Relaxed surfaces of LaCu2Sb2 (Cmcm)

Miller indices refer to the conventional cell with roughly a = 4.4 Å, b = 23.3 Å, c = 4.4 Å. A slab's termination, or an adsorbate's site, needn't be the most stable one. Unless it was free, the lattice is the bulk crystal's, which may come from another functional.

A (150) slab (16 Cu, 8 La and 16 Sb atoms), relaxed in r2SCAN+rVV10:
40
Lattice="4.3539 0 0 0 15.9425 0 0 0 27.5109" pbc="T T F"
Sb 1.088 0.277 8.143
La 1.088 3.552 8.187
Sb 3.265 5.853 8.407
Cu 1.088 7.175 8.359
Cu 1.088 9.402 9.169
Sb 1.088 11.941 9.176
Cu 3.265 8.255 9.348
Sb 3.265 1.58 9.717
La 3.265 14.22 9.968
Cu 3.265 10.748 10.068
La 1.088 6.551 11.167
Sb 1.088 3.222 11.377
Cu 1.088 10.253 11.43
Cu 1.088 12.595 11.786
Sb 3.265 8.84 11.996
Sb 1.088 15.074 12.334
Cu 3.265 11.472 12.489
Sb 3.265 4.727 12.963
La 3.265 1.399 13.113
Cu 3.265 13.832 13.25
Cu 1.088 13.036 14.261
La 1.088 9.526 14.398
Sb 1.088 6.199 14.548
Cu 1.088 15.396 15.022
Sb 3.265 11.793 15.177
Sb 1.088 2.086 15.515
Cu 3.265 14.273 15.725
Cu 3.265 0.672 16.081
Sb 3.265 7.703 16.134
La 3.265 4.374 16.344
Cu 1.088 0.178 17.443
La 1.088 12.648 17.543
Sb 1.088 9.345 17.794
Cu 1.088 2.671 18.163
Cu 3.265 1.523 18.341
Sb 3.265 14.927 18.335
Sb 1.088 5.072 19.104
Cu 3.265 3.75 19.152
La 3.265 7.374 19.324
Sb 3.265 10.648 19.368

A (170) slab (16 Cu, 8 La and 16 Sb atoms), relaxed in r2SCAN+rVV10:
40
Lattice="4.3539 0 0 0 19.1935 0 0 0 25.2154" pbc="T T F"
Sb 3.265 3.295 8.04
Cu 1.088 12.071 8.275
Sb 1.088 16.947 8.322
Sb 3.265 10.726 8.576
La 1.088 8.405 8.712
Cu 1.088 14.414 8.722
La 3.265 0.085 8.896
Sb 1.088 5.019 8.922
Cu 3.265 13.282 9.052
Cu 3.265 15.859 9.372
Sb 3.265 6.899 10.662
Cu 1.088 15.607 10.835
Cu 1.088 17.975 10.802
Sb 1.088 1.337 10.959
La 1.088 11.872 11.119
La 3.265 3.704 11.332
Sb 3.265 14.276 11.583
Cu 3.265 16.962 11.644
Sb 1.088 8.572 11.946
Cu 3.265 0.226 12.046
Cu 1.088 18.767 13.169
Sb 3.265 10.421 13.27
Cu 1.088 2.031 13.571
Sb 1.088 4.718 13.632
La 1.088 15.289 13.883
La 3.265 7.121 14.096
Sb 3.265 17.656 14.256
Cu 3.265 1.019 14.413
Cu 3.265 3.387 14.381
Sb 1.088 12.094 14.554
Cu 1.088 3.134 15.843
Cu 1.088 5.712 16.163
Sb 3.265 13.975 16.294
La 1.088 18.908 16.319
Cu 3.265 4.579 16.493
La 3.265 10.589 16.504
Sb 1.088 8.267 16.639
Sb 3.265 2.047 16.893
Cu 3.265 6.923 16.94
Sb 1.088 15.698 17.175

A (171) slab (40 Cu, 20 La and 40 Sb atoms), relaxed in r2SCAN+rVV10 with the first 40 atoms held:
100
Lattice="12.3278 0 0 1.518 15.8599 0 0 0 26.9367" pbc="T T F"
Sb 2.333 5.975 11.721
Sb 5.415 5.971 11.717
Sb 8.497 5.975 11.721
Sb 11.579 5.971 11.717
La 3.871 8.906 12.339
La 10.034 8.906 12.339
Sb 3.884 0.128 12.602
Sb 10.048 0.128 12.602
Cu 3.864 13.838 12.71
Cu 6.946 13.826 12.699
Cu 10.028 13.838 12.71
Cu 13.11 13.826 12.699
Cu 2.326 11.871 12.987
Cu 5.408 11.884 12.999
Cu 8.49 11.871 12.987
Cu 11.572 11.884 12.999
Sb 6.952 9.722 13.095
Sb 13.116 9.722 13.095
La 0.802 0.943 13.359
La 6.966 0.943 13.359
Sb 2.339 3.874 13.976
Sb 5.421 3.879 13.98
Sb 8.503 3.874 13.976
Sb 11.585 3.879 13.98
La 0.795 6.81 14.598
La 6.959 6.81 14.598
Sb 2.326 13.891 14.862
Sb 8.49 13.891 14.862
Cu 3.871 11.73 14.958
Cu 6.952 11.742 14.969
Cu 10.034 11.73 14.958
Cu 13.116 11.742 14.969
Cu 5.415 9.775 15.247
Cu 11.579 9.775 15.247
Cu 2.333 9.787 15.258
Cu 8.497 9.787 15.258
Sb 3.877 7.626 15.355
Sb 10.041 7.626 15.355
La 5.408 14.707 15.618
La 11.572 14.707 15.618
Sb 3.892 3.896 7.932
Sb 10.052 3.962 7.923
La 10.05 13.294 8.002
Sb 6.963 13.868 8.411
Sb 13.175 13.858 8.425
Cu 8.731 1.86 8.475
Cu 5.047 1.613 8.592
Cu 11.264 1.748 8.569
Cu 2.576 1.81 8.56
Cu 2.484 15.801 8.721
Cu 8.701 15.809 8.677
La 0.807 4.978 8.793
La 6.954 4.973 8.802
Cu 5.054 15.486 8.813
Cu 11.332 15.647 8.885
Sb 5.435 7.93 9.436
Sb 2.329 7.909 9.481
Sb 11.588 7.945 9.451
Sb 8.467 7.952 9.452
La 6.918 10.908 10.109
La 13.16 10.9 10.119
Sb 6.919 2.13 10.332
Sb 0.748 2.166 10.358
Cu 7.021 15.766 10.552
Cu 13.215 15.79 10.613
Cu 8.332 13.683 10.71
Cu 2.253 13.766 10.689
Cu 5.47 13.836 10.718
Cu 11.648 13.841 10.72
Sb 10.063 11.722 10.782
Sb 3.882 11.777 10.809
Cu 9.795 15.666 10.78
Cu 3.676 15.786 10.77
La 3.876 3.035 11.118
La 10.016 3.033 11.109
Sb 2.37 1.762 16.263
Sb 11.56 1.759 16.276
Sb 5.462 1.779 16.436
Sb 8.47 1.774 16.406
La 3.965 4.802 16.847
La 9.947 4.798 16.853
Cu 11.91 7.967 17.15
Cu 3.693 9.808 17.139
Cu 9.872 9.844 17.135
Cu 2.07 7.873 17.231
Cu 8.261 7.962 17.224
Cu 5.732 8.06 17.152
Cu 0.994 10.011 17.168
Cu 7.193 10.081 17.187
Sb 5.353 11.781 17.298
Sb 11.531 11.791 17.282
Sb 6.946 5.865 17.824
La 2.334 12.721 17.804
La 8.508 12.775 17.823
Sb 0.788 5.669 17.859
Sb 3.936 15.62 18.536
Sb 6.867 15.63 18.508
Sb 10.103 15.646 18.501
Sb 13.043 15.637 18.541
La 0.822 2.594 18.887

A (010) slab (8 Cu, 4 La and 8 Sb atoms), relaxed in r2SCAN+rVV10:
20
Lattice="4.3539 0 0 0 8.7264 0 0 0 27.2727" pbc="T T F"
Sb 3.265 8.363 7.707
Sb 1.088 6.545 8.015
La 1.088 0.042 10.435
La 1.088 4.507 10.592
Sb 3.265 2.314 11.457
Sb 3.265 6.675 11.509
Cu 3.265 0.22 13.049
Cu 1.088 1.938 13.017
Cu 1.088 6.304 13.037
Cu 3.265 4.553 13.061
Cu 1.088 4.143 14.224
Cu 3.265 6.786 14.236
Cu 1.088 8.536 14.212
Cu 3.265 2.425 14.256
Sb 1.088 2.05 15.816
Sb 1.088 6.415 15.763
La 3.265 8.582 16.681
La 3.265 4.321 16.838
Sb 3.265 6.545 19.258
Sb 1.088 4.727 19.566

A (010) slab (16 Cu, 8 La and 16 Sb atoms), relaxed in r2SCAN+rVV10:
40
Lattice="4.3539 0 0 0 8.7264 0 0 0 38.8995" pbc="T T F"
Sb 3.265 8.437 7.697
Sb 1.088 6.621 8.021
La 1.088 0.123 10.418
La 1.088 4.59 10.612
Sb 3.265 2.394 11.444
Sb 3.265 6.771 11.525
Cu 3.265 0.304 13.046
Cu 1.088 2.04 12.993
Cu 1.088 6.414 13.045
Cu 3.265 4.657 13.067
Cu 3.265 2.513 14.233
Cu 1.088 4.252 14.224
Cu 1.088 8.622 14.227
Cu 3.265 6.885 14.266
Sb 1.088 2.118 15.728
Sb 1.088 6.493 15.768
La 3.265 4.343 16.867
La 3.265 8.707 16.882
Sb 1.088 0.005 19.447
Sb 1.088 4.363 19.442
Sb 3.265 2.182 19.458
Sb 3.265 6.539 19.453
La 1.088 2.202 22.033
La 1.088 6.564 22.017
Sb 3.265 0.052 23.132
Sb 3.265 4.427 23.171
Cu 1.088 8.386 24.634
Cu 3.265 2.293 24.676
Cu 1.088 4.031 24.667
Cu 3.265 6.649 24.672
Cu 1.088 1.888 25.832
Cu 3.265 0.131 25.855
Cu 3.265 4.505 25.906
Cu 1.088 6.241 25.854
Sb 1.088 8.501 27.375
Sb 1.088 4.151 27.455
La 3.265 1.955 28.288
La 3.265 6.422 28.482
Sb 3.265 8.65 30.879
Sb 1.088 6.834 31.202

A (241) slab (24 Cu, 12 La and 24 Sb atoms), relaxed in r2SCAN+rVV10 with the first 24 atoms held:
60
Lattice="9.7398 0 0 2.9153 12.2637 0 0 0 26.305" pbc="T T F"
Cu 3.905 9.895 11.035
Sb 6.829 6.988 11.088
Sb 8.775 11.335 11.518
Cu 11.699 8.428 11.572
La 9.752 5.623 11.659
Sb 7.806 2.878 11.767
Cu 6.829 9.6 11.965
Cu 4.882 8.102 12.491
Sb 0.99 2.562 12.689
La 11.699 12.08 12.797
Sb 2.936 6.368 12.938
Cu 9.752 9.274 12.884
Cu 7.806 7.808 13.421
Sb 4.882 10.715 13.367
La 5.86 5.003 13.508
Sb 3.913 2.257 13.616
Cu 2.936 8.98 13.814
Cu 10.73 7.482 14.34
Sb 6.837 1.941 14.538
La 7.806 11.459 14.646
Cu 5.86 8.654 14.733
Sb 8.783 5.747 14.787
Sb 10.73 10.094 15.217
Cu 3.913 7.188 15.27
Sb 7.351 11.316 7.461
Sb 5.829 4.127 8.105
La 7.642 7.088 8.092
Cu 9.294 9.793 8.373
Cu 5.079 10.609 8.572
Sb 8.602 3.993 8.77
La 6.83 1.038 9.044
Sb 10.69 7.681 9.021
Cu 3.064 9.151 8.987
Sb 2.939 11.873 9.447
Cu 5.418 8.59 9.726
Cu 7.301 10.165 9.665
La 3.768 6.207 9.835
Sb 1.932 3.41 9.98
Cu 10.842 10.248 10.29
Sb 4.853 3.218 10.735
La 2.912 0.418 10.829
Cu 8.916 8.609 10.763
La 1.991 4.401 15.476
Cu 8.642 8.473 15.542
Sb 9.789 1.601 15.57
Cu 6.716 6.834 16.015
Sb 2.971 1.409 16.325
La 4.05 10.876 16.47
Cu 10.257 6.917 16.64
Cu 2.4 8.493 16.579
Sb 4.879 5.21 16.858
La 7.813 3.781 17.261
Cu 4.754 7.932 17.318
Sb 6.868 9.402 17.284
Sb 6.041 0.826 17.535
Cu 2.739 6.473 17.733
Cu 8.264 7.289 17.932
Sb 8.814 0.692 18.2
La 9.916 9.995 18.213
Sb 10.207 5.766 18.844

A (041) slab (12 Cu, 6 La and 12 Sb atoms), relaxed in r2SCAN+rVV10 with the first 10 atoms held:
30
Lattice="4.3632 0 0 2.1816 14.5261 0 0 0 25.1033" pbc="T T F"
Cu 4.363 4.237 11.305
Sb 2.182 11.999 11.679
La 2.182 8.638 11.881
Cu 2.182 5.227 12.046
Sb 4.363 1.73 12.147
Sb 4.363 6.443 12.957
Cu 2.182 2.946 13.057
La 4.363 14.06 13.222
Sb 4.363 10.699 13.425
Cu 4.363 3.935 13.798
Cu 4.363 6.752 8.12
Sb 2.182 14.523 8.14
Sb 4.363 4.303 8.587
La 2.182 11.321 8.551
Cu 2.182 7.67 9.016
Sb 4.363 9.067 9.223
Cu 2.182 5.336 9.609
La 2.182 2.134 9.725
Sb 4.363 13.386 9.884
Cu 4.363 6.536 10.432
Cu 4.363 1.636 14.671
Sb 2.182 9.312 15.219
La 2.182 6.039 15.379
Cu 2.182 2.836 15.494
Sb 2.182 13.631 15.881
Cu 2.182 0.503 16.087
Sb 4.363 3.869 16.517
La 4.363 11.378 16.552
Cu 4.363 1.42 16.984
Sb 4.363 8.175 16.964

A (171) slab (40 Cu, 20 La and 40 Sb atoms), relaxed in r2SCAN+rVV10 with the first 40 atoms held:
100
Lattice="12.3278 0 0 1.518 15.8599 0 0 0 26.9408" pbc="T T F"
Cu 0.795 0.204 11.35
Cu 6.959 0.204 11.35
Cu 3.877 0.216 11.361
Cu 10.041 0.216 11.361
Sb 6.939 13.914 11.458
Sb 13.103 13.914 11.458
La 0.789 5.135 11.721
La 6.952 5.135 11.721
Sb 2.326 8.067 12.339
Sb 5.408 8.071 12.343
Sb 8.49 8.067 12.339
Sb 11.572 8.071 12.343
La 6.946 11.003 12.96
La 13.11 11.003 12.96
Sb 0.795 2.224 13.224
Sb 6.959 2.224 13.224
Cu 2.339 0.062 13.32
Cu 5.421 0.074 13.332
Cu 8.503 0.062 13.32
Cu 11.585 0.074 13.332
Cu 2.32 13.98 13.62
Cu 5.402 13.968 13.609
Cu 8.484 13.98 13.62
Cu 11.566 13.968 13.609
Sb 3.864 11.818 13.717
Sb 10.028 11.818 13.717
La 3.877 3.039 13.98
La 10.041 3.039 13.98
Sb 2.333 5.975 14.602
Sb 5.415 5.971 14.598
Sb 8.497 5.975 14.602
Sb 11.579 5.971 14.598
La 3.871 8.906 15.22
La 10.034 8.906 15.22
Sb 3.884 0.128 15.483
Sb 10.048 0.128 15.483
Cu 3.864 13.838 15.591
Cu 6.946 13.826 15.58
Cu 10.028 13.838 15.591
Cu 13.11 13.826 15.58
Sb 8.574 12.327 7.912
Sb 11.412 12.282 7.888
Sb 0.8 6.118 8.547
Sb 6.971 6.078 8.53
La 6.992 15.173 8.557
La 13.004 15.191 8.557
Sb 2.358 0.079 9.027
Sb 8.521 0.242 9.031
Cu 5.604 4.02 9.094
Cu 11.816 4.012 9.109
Cu 2 3.88 9.16
Cu 8.161 3.852 9.171
Cu 0.531 1.873 9.349
Cu 4.069 2.045 9.296
Cu 10.28 2.101 9.295
Cu 6.632 1.908 9.37
La 3.866 7.18 9.413
La 10.035 7.194 9.418
Sb 8.4 10.197 9.915
Sb 11.623 10.201 9.921
Sb 2.273 10.141 10.027
Sb 5.412 10.122 10.06
La 10.023 13.139 10.743
La 3.852 13.044 10.773
Sb 3.82 4.309 10.95
Sb 9.995 4.32 10.961
Cu 2.368 2.121 11.131
Cu 8.535 2.125 11.125
Cu 5.29 2.168 11.333
Cu 11.491 2.171 11.314
Cu 5.533 11.874 15.608
Cu 11.66 11.87 15.627
Cu 2.288 11.917 15.816
Cu 8.455 11.921 15.81
Sb 7.002 9.733 15.99
Sb 13.156 9.722 15.98
La 0.8 0.903 16.198
La 6.971 0.998 16.168
Sb 5.411 3.92 16.881
Sb 8.55 3.901 16.914
Sb 2.423 3.844 17.026
Sb 11.528 3.84 17.02
La 0.788 6.848 17.523
La 6.957 6.862 17.528
Cu 12.871 11.941 17.645
Cu 6.754 11.997 17.645
Cu 4.191 12.133 17.571
Cu 10.292 12.169 17.592
Cu 5.219 10.022 17.847
Cu 11.335 10.029 17.831
Cu 2.662 10.19 17.77
Cu 8.823 10.162 17.781
Sb 2.302 13.799 17.91
Sb 8.465 13.962 17.914
Sb 10.022 7.923 18.394
Sb 3.852 7.964 18.411
La 5.349 14.729 18.383
La 11.665 14.711 18.384
Sb 2.248 1.715 19.029
Sb 11.739 1.76 19.053
